Relaxed structures: Zr3Cu on amorphous Al2O3

The learned potential PET-MAD made the oxide and the electrode by melting and quenching. DFT then relaxed the atoms toward forces of 0.1 eV/Å.

A periodic stack of oxide and electrode (Al58Cu15O87Zr45), relaxed in r2SCAN:
205
Lattice="10.5 0 0 0 10.5 0 0 0 26.753" pbc="T T T"
Al 2.135 6.328 0.023
O 8.45 2.613 0.074
O 6.056 6.776 0.249
Al 1.159 3.127 0.344
Al 4.327 1.484 0.425
O 2.945 2.584 0.44
O 8.504 8.491 0.36
Al 8.124 10.291 0.412
O 8.719 5.982 0.647
O 0.575 6.839 0.668
O 1.428 9.717 0.944
Al 4.843 5.731 1.042
O 0.398 1.697 1.157
O 10.267 4.058 1.166
Al 7.129 7.794 1.207
O 3.244 6.285 1.463
O 6.618 9.466 1.488
Al 9.249 2.447 1.754
Al 10.183 5.707 1.826
O 8.717 0.622 1.885
O 5.261 1.488 1.925
O 7.637 3.496 2.412
O 5.511 4.88 2.436
Al 6.116 0.066 2.701
Al 1.259 9.227 2.658
O 6.92 7.037 2.792
Al 6.138 2.693 2.982
Al 7.393 5.194 3.006
O 0.924 6.016 3.099
Al 2.59 6.541 3.12
O 9.999 8.945 3.145
Al 9.822 0.399 3.31
O 9.08 5.615 3.306
O 2.524 8.246 3.256
O 1.148 0.241 3.588
O 9.849 2.211 3.553
O 6.891 1.256 3.747
O 3.176 5.094 4.024
O 5.586 9.454 4.036
Al 4.956 4.967 4.207
Al 6.2 7.783 4.227
O 5.058 3.144 4.342
Al 10.341 5.864 4.477
O 6.791 4.948 4.695
Al 9.225 8.647 4.733
O 4.919 6.752 4.837
O 8.889 10.393 4.886
Al 1.846 0.49 5.173
O 3.599 0.884 5.223
Al 10.246 2.772 5.178
Al 7.639 1.086 5.341
O 0.512 4.436 5.282
O 7.649 7.877 5.297
O 10.248 7.351 5.439
Al 4.887 10.213 5.517
Al 2.276 4.854 5.556
O 8.471 2.639 5.744
Al 4.604 2.402 5.928
O 1.012 1.827 5.96
O 2.37 6.61 5.964
Al 7.374 3.996 6.103
O 1.39 9.537 6.104
O 6.039 0.922 6.163
O 3.267 3.661 6.37
Al 4.214 7.141 6.593
Al 1.154 7.807 6.555
O 4.498 8.93 6.602
Al 7.56 6.791 6.737
O 5.906 3.43 6.93
O 8.348 5.214 6.861
O 5.889 6.608 7.295
Zr 2.389 2.422 8.013
Zr 4.675 4.75 8.249
Zr 1.129 10.104 8.177
O 8.237 7.293 8.272
Al 8.893 0.554 8.556
Zr 5.646 1.9 8.704
Zr 4.055 9.554 8.66
Cu 9.989 2.742 8.786
Zr 8.91 5.285 9.064
Zr 2.259 6.981 9.196
Cu 1.056 4.527 9.337
Zr 6.351 7.373 9.479
Zr 9.574 8.449 9.459
Cu 6.921 10.031 9.667
Cu 3.241 0.991 10.25
Zr 0.482 1.395 10.663
Cu 4.412 5.922 10.749
Zr 7.927 1.927 10.803
Zr 3.121 3.703 10.758
Cu 0.27 6.442 10.849
Zr 6.547 4.545 11.061
Cu 3.936 8.222 11.059
Zr 1.605 9.289 11.296
Cu 5.208 2.211 11.553
Zr 9.838 4.04 11.937
Zr 8.335 6.857 11.92
Zr 5.416 10.157 11.945
Zr 8.418 9.726 12.282
Zr 2.351 6.235 12.515
Zr 2.93 1.293 13.04
Zr 5.483 7.029 13.085
Cu 1.687 3.601 13.152
Zr 10.4 1.113 13.573
Zr 7.082 1.822 13.774
Zr 0.137 8.035 13.766
Zr 4.47 3.913 13.89
Zr 7.461 4.919 14.048
Zr 3.102 8.951 13.998
Cu 6.087 9.43 14.648
Zr 10.435 4.988 14.846
Zr 7.986 7.519 15.421
Zr 8.745 10.226 15.412
Cu 8.96 2.701 15.517
Zr 2.57 6.22 15.539
Zr 1.834 2.511 15.668
Zr 4.577 0.928 15.757
Cu 6.249 3.375 15.942
Zr 5.46 6.23 16.159
Cu 3.882 8.672 16.536
Zr 1.511 9.983 16.593
Zr 0.183 7.312 16.917
Zr 8.311 4.793 17.102
Zr 6.938 1.456 17.582
Zr 4.222 3.827 17.605
Zr 6.156 8.806 17.744
Zr 9.884 1.667 17.846
Zr 1.117 4.572 17.859
Cu 8.851 9.667 17.896
Cu 2.147 1.694 18.084
Zr 3.068 7.197 18.694
Zr 4.295 0.371 18.847
O 2.871 5.035 19.003
Al 6.263 5.716 19.078
O 8.015 5.089 19.231
Al 9.642 6.079 19.388
Zr 0.346 8.91 19.493
O 5.201 4.145 19.554
O 6.086 1.524 19.705
Al 8.815 3.542 19.95
Al 7.518 0.299 20.114
O 6.933 9.044 20.148
O 9.365 7.573 20.337
O 1.974 8.198 20.4
Al 5.191 8.542 20.531
Al 3.753 4.803 20.606
O 10.018 4.791 20.699
O 6.492 6.488 20.712
Al 5.807 3.052 20.919
O 3.803 6.606 20.853
O 4.29 10.065 20.871
Al 7.752 7.71 21.014
O 7.597 3.192 21.332
O 2.361 4.155 21.505
O 7.748 0.499 21.831
O 5.056 4.521 21.906
Al 0.739 4.863 21.941
O 4.713 2.083 22.036
Al 2.498 7.372 21.966
Al 4.015 0.452 22.312
Al 5.246 6.235 22.326
O 5.565 8.121 22.256
O 0.835 6.624 22.417
O 2.292 1.027 22.663
Al 7.845 1.999 22.656
O 8.267 7.728 22.694
Al 2.326 2.855 22.764
O 0.67 3.472 23.043
O 2.678 8.856 23.126
Al 9.99 7.686 23.205
O 10.359 9.527 23.244
O 3.607 6.522 23.264
Al 1.517 10.147 23.544
O 9.218 1.636 23.734
Al 6.702 8.114 23.651
O 4.763 0.492 23.94
Al 4.979 2.295 23.893
O 6.3 6.322 23.916
O 6.741 2.475 23.981
O 3.418 3.191 24.118
Al 8.999 10.377 24.19
Al 3.688 7.88 24.319
O 7.383 9.616 24.339
Al 10.207 2.976 24.429
O 5.237 8.489 24.845
O 9.974 7.387 24.864
O 9.535 4.42 25.004
Al 5.701 10.155 25.231
O 1.686 10.304 25.276
Al 6.063 5.698 25.511
O 0.79 2.227 25.556
Al 6.936 2.503 25.844
Al 3.451 3.707 25.829
O 9.476 0.016 25.917
O 5.054 2.501 25.87
O 2.783 7.752 25.867
O 6.996 4.347 25.998
O 4.472 5.132 26.139
O 6.788 0.684 26.248
O 1.942 4.649 26.28
Al 0.537 0.621 26.499
Al 8.724 4.375 26.509
Al 9.628 7.304 26.489
Al 2.646 9.44 26.483
O 4.175 10.327 26.584

A periodic stack of oxide and electrode (Al58Cu15O87Zr45), relaxed in r2SCAN:
205
Lattice="10.5 0 0 0 10.5 0 0 0 26.8332" pbc="T T T"
O 7.368 2.486 0.003
O 7.814 10.137 0.057
O 2.545 1.414 0.155
O 6.98 7.433 0.32
Al 8.476 1.198 0.53
Al 2.27 7.665 0.685
O 2.318 9.461 0.672
Al 0.474 9.652 0.766
O 5.231 3.361 0.921
Al 7.001 4.175 0.921
O 4.194 7.723 0.951
O 0.471 2.865 1.064
Al 1.472 4.364 1.187
O 2.309 6.068 1.448
O 0.533 7.958 1.535
Al 2.558 0.474 1.635
O 10.434 5.019 1.902
O 6.369 5.489 2.045
O 8.922 1.494 2.134
Al 7.261 6.985 2.067
O 0.896 0.248 2.245
Al 9.699 3.333 2.221
Al 4.189 3.054 2.315
O 8.011 3.842 2.354
O 2.676 3.921 2.555
Al 0.001 6.626 2.579
O 3.756 1.316 2.735
Al 4.55 7.946 2.654
O 8.775 6.905 3.033
O 6.272 8.171 2.95
Al 2.735 5.615 3.078
Al 10.139 0.978 3.272
Al 6.8 4.329 3.61
O 3.766 9.247 3.576
O 5.039 3.776 3.707
O 4.119 6.506 3.659
O 10.28 2.711 3.807
O 1.295 6.222 3.878
O 6.133 0.071 4.34
Al 4.343 0.504 4.282
O 9.587 10.39 4.431
Al 6.453 8.872 4.595
O 6.839 5.794 4.692
O 7.538 2.987 4.777
Al 8.547 6.559 4.914
Al 9.292 3.334 5.155
Al 5.187 6.247 5.164
Al 6.659 1.541 5.288
Al 4.129 3.453 5.346
O 9.43 5.056 5.277
Al 3.509 8.727 5.347
O 4.938 1.919 5.351
O 10.101 7.525 5.378
O 7.855 8.277 5.385
O 5.152 8.002 5.513
Al 9.438 9.129 5.526
Al 1.036 6.585 5.588
O 3.49 10.415 5.76
O 2.525 3.207 6.007
O 2.291 7.764 6.041
O 4.384 5.022 6.092
O 9.997 2.296 6.429
O 7.394 0.874 6.701
Al 1.216 2.576 7.05
O 1.285 5.712 7.106
O 9.624 9.768 7.149
Al 9.065 1.024 7.378
Al 3.427 0.456 7.526
O 1.669 0.939 7.536
Zr 3.073 4.585 8.011
Zr 2.165 7.47 8.305
Zr 10.21 5.073 8.438
Cu 7.516 5.554 8.487
Zr 8.422 8.487 8.559
Zr 6.445 0.542 8.667
Cu 8.066 3.079 8.839
Zr 0.893 10.066 8.953
Zr 5.152 6.891 9.208
Cu 3.765 9.483 9.344
Cu 4.264 1.775 9.568
Cu 9.004 0.894 9.707
Zr 5.867 3.912 10.044
Zr 1.601 2.623 10.11
Cu 10.405 7.813 10.069
Cu 3.511 5.303 10.631
Zr 0.949 5.524 10.875
Zr 7.927 6.332 10.96
Zr 9.284 3.104 11.139
Zr 5.766 8.959 11.135
Cu 8.461 9.338 11.065
Zr 6.779 1.252 11.54
Zr 2.597 7.979 11.504
Zr 0.26 0.029 11.729
Zr 3.349 0.494 11.861
Zr 4.078 3.278 12.528
Zr 5.299 6.269 12.627
Zr 10.057 7.637 12.832
Zr 1.01 2.392 13.135
Zr 7.248 3.812 13.103
Cu 9.824 4.96 13.134
Cu 4.284 8.771 13.548
Zr 2.177 5.343 13.573
Zr 7.05 8.698 13.71
Zr 8.846 0.907 13.926
Zr 5.608 1.058 14.179
Cu 7.994 6.224 14.298
Zr 1.6 9.481 14.364
Zr 2.912 1.657 15.216
Zr 5.34 4.388 15.27
Zr 9.933 3.584 15.432
Zr 3.356 7.01 15.641
Cu 6.034 7.125 15.629
Zr 0.22 6.378 15.789
Zr 9.185 8.731 15.758
Cu 7.476 2.588 15.934
Zr 4.428 9.695 16.115
Cu 7.253 0.141 16.259
Zr 2.491 4.23 16.477
Zr 10.097 0.929 16.706
Zr 7.845 5.608 17.039
Zr 1.594 9.11 17.337
Zr 5.116 2.023 17.362
Zr 6.822 8.451 17.839
Zr 4.895 5.415 18.061
Zr 2.136 1.716 18.169
Cu 3.992 7.797 18.214
Zr 10.314 4.57 18.286
Zr 9.857 7.583 18.573
Al 4.136 9.999 18.92
Zr 2.116 6.02 19.064
O 2.344 10.309 19.329
O 5.267 2.058 19.625
O 7.996 8.533 19.654
O 7.807 0.947 19.955
O 4.762 4.646 20.127
O 10.242 0.747 20.237
O 2.357 2.345 20.201
O 10.073 3.514 20.189
Al 8.86 9.971 20.24
Al 3.988 3.051 20.273
Al 9.121 2.082 20.431
Al 7.861 6.711 20.434
O 5.144 10.021 20.47
Al 1.094 10.171 20.527
Al 6.17 0.956 20.61
O 10.454 8.779 20.695
Al 1.204 3.481 20.873
O 6.073 7.038 20.967
O 2.242 4.899 21.186
O 7.482 4.919 21.247
Al 5.792 5.356 21.313
Al 4.979 8.422 21.263
O 8.55 9.892 22.037
O 8.718 2.369 22.137
O 4.054 2.971 22.149
O 8.438 7.282 22.154
O 6.389 1.409 22.306
Al 9.708 8.479 22.292
O 1.513 10.399 22.263
O 3.552 8.445 22.448
O 0.982 2.764 22.532
Al 8.448 4.108 22.458
Al 3.353 4.586 22.532
O 5.921 8.873 22.811
O 4.964 5.276 22.885
Al 8.105 0.869 23.021
O 9.846 4.829 23.244
Al 2.06 8.983 23.192
Al 0.817 1.173 23.32
Al 5.075 2.062 23.291
Al 7.253 7.896 23.353
O 0.55 8.068 23.446
Al 0.744 3.968 23.811
Al 4.52 9.312 23.848
O 9.795 0.523 23.887
O 4.344 0.627 23.941
O 2.322 4.836 23.947
O 7.532 4.153 23.972
Al 5.924 4.964 24.441
O 6.757 6.591 24.474
O 7.42 0.467 24.608
O 1.759 1.538 24.748
O 8.331 8.483 24.677
O 2.828 9.438 24.705
O 5.269 3.171 24.757
Al 8.971 4.564 25.055
Al 0.353 7.498 25.169
O 10.35 3.388 25.252
Al 9.11 10.088 25.331
Al 3.188 0.606 25.448
O 5.384 8.806 25.397
O 9.629 6.269 25.454
Al 2.857 5.402 25.584
O 4.612 5.828 25.652
O 1.931 6.949 25.846
Al 7.988 6.916 25.762
Al 6.392 10.214 25.843
O 10.421 8.955 26.029
Al 0.947 2.224 26.305
Al 5.647 2.392 26.333
O 5.037 0.762 26.363
O 2.178 4.078 26.448
O 7.718 5.038 26.361
Al 5.289 7.342 26.421
O 10.078 0.786 26.591

A periodic stack of oxide and electrode (Al58Cu15O87Zr45), relaxed in r2SCAN:
205
Lattice="10.5 0 0 0 10.5 0 0 0 27.4501" pbc="T T T"
O 8.609 8.503 0.015
O 6.34 0.105 0.273
O 0.868 0.865 0.286
O 8.546 1.886 0.446
O 6.016 7.53 0.427
Al 6.792 5.986 0.682
Al 6.949 8.984 0.682
Al 9.725 7.312 0.785
Al 3.79 6.268 1.084
Al 2.423 1.507 1.214
Al 10.084 1.614 1.237
O 5.274 5.143 1.257
Al 2.179 8.821 1.417
O 8.31 6.515 1.612
O 0.726 7.751 1.657
Al 7.411 1.035 1.757
O 3.457 2.819 1.872
O 2.495 5.388 1.938
O 6.288 2.305 2.074
O 3.55 7.847 2.086
Al 5.13 3.545 2.217
O 2.455 10.46 2.212
O 0.891 2.357 2.317
O 7.324 9.702 2.297
O 9.127 1.255 2.718
Al 1.336 6.299 2.961
Al 2.674 3.735 3.181
Al 8.4 6.135 3.321
O 10.14 5.895 3.485
O 4.398 4.211 3.722
O 7.45 4.739 3.672
Al 10.403 1.859 3.781
Al 2.381 0.428 3.938
Al 3.704 8.079 3.94
Al 7.1 9.112 3.956
O 1.845 7.653 4.067
O 1.682 4.782 4.151
O 2.733 2.109 4.347
O 8.012 7.569 4.29
O 5.513 8.346 4.291
O 0.675 0.42 4.527
O 3.372 9.736 4.746
Al 0.114 4.932 4.947
O 10.242 3.121 5.046
O 7.5 10.418 4.999
Al 4.384 5.055 5.235
O 3.911 6.735 5.186
Al 7.378 4.466 5.38
O 5.311 1.798 5.56
Al 1.109 7.698 5.675
O 9.977 8.497 5.683
Al 3.712 2.237 5.845
O 8.87 5.436 5.864
O 5.992 5.501 5.938
Al 5.436 7.46 5.885
Al 6.83 1.178 5.964
O 7.759 2.792 6.016
Al 8.601 7.392 6.027
Al 0.126 10.107 6.032
O 0.765 6.079 6.224
O 3.532 3.968 6.349
Al 9.431 2.586 6.551
O 1.625 9.18 6.587
Al 3.309 9.775 6.567
O 6.979 7.882 6.739
O 9.812 0.902 6.886
O 3.13 0.99 7.021
O 4.456 8.524 7.118
O 6.945 0.394 7.64
O 9.857 3.53 7.975
Zr 10.116 5.612 7.969
Al 3.26 4.432 8.075
Al 6.94 9.148 8.132
Zr 7.114 6.306 8.646
Zr 9.124 0.552 8.956
Zr 3.076 1.647 9.133
Cu 5.593 3.914 9.169
Zr 4.289 7.706 9.197
Zr 9.664 8.336 9.346
Cu 1.742 9.4 9.291
Zr 6.144 1.304 9.494
Cu 1.728 6.188 9.465
Zr 8.378 3.424 9.701
Zr 0.939 3.464 9.827
Zr 3.604 4.718 10.721
Zr 6.969 8.489 10.835
Zr 9.379 6.093 11.048
Zr 3.983 10.197 11.079
Zr 0.801 0.612 11.245
Zr 6.314 5.347 11.548
Zr 1.907 7.814 11.463
Cu 5.155 2.515 11.572
Zr 8.06 0.598 11.949
Cu 9.789 2.955 12.03
Cu 9.727 8.985 11.959
Cu 7.366 3.028 12.376
Zr 2.773 2.476 12.832
Zr 1.131 4.946 12.759
Zr 4.697 7.746 12.758
Cu 3.848 5.271 13.31
Zr 5.495 0.34 13.649
Zr 8.264 5.194 13.728
Zr 2.44 10.059 13.657
Zr 10.441 7.364 13.896
Zr 7.563 8.458 14.05
Zr 5.585 3.637 14.32
Cu 2.631 7.174 14.261
Zr 0.046 2.772 14.603
Zr 7.853 1.841 14.939
Zr 10.051 10.064 15.117
Cu 10.388 5.35 15.645
Zr 2.48 4.806 15.665
Zr 5.609 6.562 15.727
Cu 4.728 1.488 15.935
Zr 3.747 8.979 15.991
Zr 2.142 1.308 16.284
Cu 1.223 7.389 16.262
Zr 8.136 4.362 16.593
Cu 4.834 4.075 16.814
Zr 8.745 7.563 16.754
Zr 6.933 10.009 16.754
Cu 0.539 3.454 17.232
Zr 9.418 1.25 17.509
Zr 6.445 2.248 17.806
Zr 0.831 9.246 17.971
Zr 3.361 6.661 18.156
Zr 0.423 5.743 18.37
Zr 5.539 8.322 18.464
Zr 3.872 0.175 18.584
Zr 2.994 3.754 18.646
Cu 1.431 1.71 18.698
Zr 6.198 5.304 18.743
Al 8.299 9.83 19.53
O 10.058 10.425 19.518
O 2.2 5.476 19.84
Al 8.192 2.214 20.028
O 6.7 3.246 20.046
O 9.94 5.99 20.34
O 1.003 8.521 20.304
Al 2.887 8.433 20.514
O 2.681 10.283 20.549
O 4.783 1.236 20.595
O 7.155 5.962 20.556
O 5.97 8.968 20.583
O 7.662 0.635 20.808
Al 0.824 10.358 20.825
Al 5.172 3.015 20.856
O 8.565 8.439 20.891
O 1.101 1.704 21.002
O 3.335 3.326 20.961
Al 8.593 5.045 20.993
Al 10.136 7.623 20.962
Al 2.954 1.492 21.123
O 9.155 3.328 21.137
Al 6.974 7.633 21.143
Al 6.043 0.096 21.262
Al 2.658 4.934 21.475
Al 0.233 2.969 21.871
O 1.03 4.577 22.189
O 3.025 8.024 22.311
O 5.415 2.88 22.637
O 0.264 7.377 22.634
O 0.797 10.019 22.58
O 8.681 5.578 22.728
O 3.868 5.442 22.789
O 6.253 7.344 22.769
O 5.577 0.027 22.934
O 3.036 1.277 22.899
Al 10.45 5.732 23.112
Al 4.41 7.181 23.135
Al 1.51 8.466 23.43
O 0.306 2.321 23.488
Al 1.51 0.764 23.693
Al 4.651 1.489 23.686
Al 4.922 4.207 23.735
Al 7.354 6.29 23.818
O 6.153 5.202 24.344
Al 5.692 9.563 24.468
O 4.019 3.006 24.682
O 0.14 5.107 24.715
O 4.484 8.166 24.668
O 2.129 9.703 24.657
O 1.848 7.165 24.789
O 7.251 9.198 25.006
Al 0.368 3.206 25.066
O 8.508 6.812 25.094
O 4.916 0.486 25.203
O 1.495 1.543 25.381
O 10.206 9.524 25.587
Al 8.721 8.635 25.666
Al 3.001 8.139 25.779
Al 2.88 2.608 25.934
O 9.301 3.461 25.853
Al 9.189 5.344 25.99
Al 1.507 5.84 26.046
O 1.78 3.986 26.086
Al 1.143 10.299 26.22
O 6.272 2.59 26.387
Al 5.35 1.203 26.776
Al 7.824 3.104 26.818
O 3.033 6.586 26.901
O 10.432 6.176 27.012
O 7.749 4.92 27.069
O 2.32 9.175 27.122
O 3.561 1.575 27.188

A periodic stack of oxide and electrode (Al58Cu15O87Zr45), relaxed in r2SCAN:
205
Lattice="10.5 0 0 0 10.5 0 0 0 26.8791" pbc="T T T"
O 8.023 0.106 0.006
O 7.834 2.626 0.092
Al 4.794 4.913 0.191
Al 7.418 6.247 0.338
O 5.111 3.095 0.456
O 5.631 6.375 0.727
O 3.599 8.339 0.678
O 3.062 4.959 0.77
Al 1.937 7.43 0.926
O 4.384 0.498 1.018
O 0.485 6.222 1.057
Al 2.746 9.977 1.192
Al 0.55 1.843 1.293
Al 6.622 2.863 1.413
O 6.64 8.696 1.451
Al 8.32 0.542 1.723
O 1.369 3.285 1.709
Al 5.002 7.822 1.736
O 1.279 8.936 1.687
O 1.925 0.897 1.948
O 8.163 6.604 1.952
O 6.724 1.246 2.207
Al 1.978 4.908 2.243
O 9.621 1.607 2.297
O 6.609 4.309 2.346
O 9.076 9.569 2.256
Al 9.861 6.15 2.42
O 2.545 6.658 2.51
Al 7.994 8.264 2.644
Al 5.134 0.491 2.689
O 4.655 9.284 2.903
Al 2.437 2.304 3.028
Al 0.289 9.051 3.246
O 3.023 3.977 3.399
O 0.392 5.083 3.37
O 5.17 6.909 3.355
O 9.68 7.577 3.544
O 4.054 1.583 3.581
Al 6.245 5.45 3.612
Al 9.914 1.453 4.089
Al 3.041 7.259 4.104
O 1.094 2.076 4.25
O 7.281 8.344 4.279
O 1.75 8.553 4.281
Al 5.5 8.762 4.431
O 10.174 10.212 4.534
O 8.363 1.891 4.702
O 5.805 0.092 4.765
O 7.548 5.823 4.886
Al 3.618 4.374 5.004
O 5.331 4.732 4.997
Al 0.853 5.179 5.067
O 2.559 5.83 5.136
Al 8.669 7.241 5.091
O 3.994 8.316 5.327
Al 4.359 1.39 5.391
Al 7.146 1.062 5.587
O 10.209 6.314 5.719
Al 2.494 9.292 5.738
O 2.858 0.492 5.848
O 3.352 2.876 5.889
Al 1.67 2.077 5.962
O 0.97 3.854 6.239
Al 6.509 5.249 6.29
Al 9.909 10.025 6.328
O 5.804 1.939 6.417
O 9.066 8.331 6.506
O 0.243 1.161 6.687
O 8.216 0.312 6.84
O 1.032 8.992 6.823
Al 0.093 7.389 7.072
O 9.122 3.868 7.591
Al 0.385 4.356 7.883
Zr 9.282 1.92 8.046
Zr 5.486 2.789 8.358
Cu 5.612 5.748 8.372
Zr 8.156 7.742 8.663
Zr 7.023 10.306 8.758
Zr 7.964 4.739 9.1
Zr 1.561 8.989 9.061
Cu 0.105 6.489 9.173
Zr 4.688 8.092 9.312
Zr 2.839 5.647 9.577
Zr 1.508 1.672 9.674
Zr 4.237 0.231 9.763
Zr 9.694 10.129 10.544
Zr 7.627 2.069 10.668
Zr 0.201 4.189 10.708
Zr 3.759 2.893 11.143
Zr 5.507 5.569 11.073
Cu 8.843 6.637 11.072
Zr 6.986 8.91 11.502
Zr 0.912 7.251 11.625
Zr 2.078 10.204 11.905
Cu 8.296 4.292 12.07
Zr 4.064 7.893 12.446
Zr 5.405 0.603 12.543
Zr 2.626 4.987 12.747
Zr 0.808 2.317 12.754
Cu 9.442 8.564 12.921
Zr 5.898 3.565 13.18
Zr 8.536 0.788 13.304
Zr 7.408 6.512 13.327
Zr 10.188 5.234 13.786
Zr 3.388 2.075 14.466
Zr 1.791 7.317 14.545
Zr 0.857 10.445 14.743
Zr 4.984 5.977 14.947
Zr 6.619 9.343 14.874
Cu 6.088 1.59 15.175
Zr 7.908 3.608 15.171
Cu 2.313 4.618 15.449
Zr 9.306 8.24 15.535
Zr 3.81 9.379 15.497
Zr 0.394 2.756 15.688
Cu 8.362 0.946 15.889
Cu 7.582 6.319 16.026
Zr 10.244 5.534 16.916
Zr 4.58 3.558 16.968
Cu 5.884 7.783 17.03
Zr 1.387 8.56 17.056
Cu 4.971 0.792 17.168
Zr 3.319 6.413 17.336
Cu 7.063 9.947 17.46
Zr 2.346 0.976 17.605
Cu 7.691 4.535 17.626
Zr 9.862 0.117 17.826
Cu 9.497 2.905 17.829
Cu 1.893 3.724 17.766
Zr 7.107 2.01 18.364
Zr 8.38 7.748 18.545
Zr 4.418 9.106 18.666
Zr 5.91 5.789 18.925
O 9.821 6.136 19.099
Al 1.034 6.676 19.268
O 2.873 0.207 19.831
O 10.475 0.489 19.793
Al 8.962 4.848 20.019
Al 1.267 9.902 20.271
Al 9.324 1.741 20.383
O 7.532 2.103 20.447
O 1.311 8.112 20.368
O 8.469 8.424 20.391
Al 3.656 1.769 20.463
O 9.99 3.426 20.574
O 7.226 4.74 20.586
O 1.373 5.651 20.741
O 4.932 3.094 20.94
Al 1.002 3.994 21.242
O 6.158 7.075 21.232
O 2.45 3.011 21.254
Al 6.616 3.237 21.553
Al 2.196 7.044 21.572
O 9.172 5.77 21.716
O 3.605 8.289 21.716
Al 7.352 8.472 21.671
Al 3.768 3.986 21.945
O 9.347 1.016 22.042
O 3.615 5.741 21.993
Al 7.436 5.901 22.081
O 1.381 10.217 22.074
O 4.002 0.833 22.222
Al 4.745 7.051 22.285
O 6.791 9.88 22.422
Al 3.082 9.845 22.474
Al 7.794 0.705 22.9
O 0.636 4.388 22.935
O 6.531 4.631 22.912
O 6.602 2.013 22.97
Al 10.357 6.04 23.019
O 1.225 7.257 23.079
O 7.685 7.437 23.132
Al 0.052 0.407 23.249
Al 4.923 1.724 23.465
O 4.348 3.411 23.511
O 5.283 6.723 23.948
O 0.895 1.822 24.051
O 3.188 9.078 24.109
O 8.771 0.446 24.345
Al 0.225 3.44 24.348
Al 5.345 4.848 24.292
Al 1.53 8.322 24.544
O 9.724 6.101 24.59
Al 6.665 7.679 24.553
O 0.686 9.874 24.592
O 9.077 3.047 24.835
O 4.705 0.963 25.076
O 5.783 9.057 25.448
Al 1.405 0.886 25.522
O 3.998 4.86 25.467
Al 4.127 9.734 25.462
O 0.912 4.411 25.684
O 6.549 4.853 25.716
Al 8.822 1.391 25.836
Al 8.106 4.023 25.89
O 1.398 7.322 25.993
O 7.654 7.599 26.048
O 2.609 2.349 26.131
Al 0.01 5.955 26.145
Al 2.537 4.117 26.184
O 2.613 10.313 26.288
O 0.01 1.34 26.58
Al 4.181 1.734 26.644
Al 7.077 9.164 26.692
O 8.879 5.241 26.852
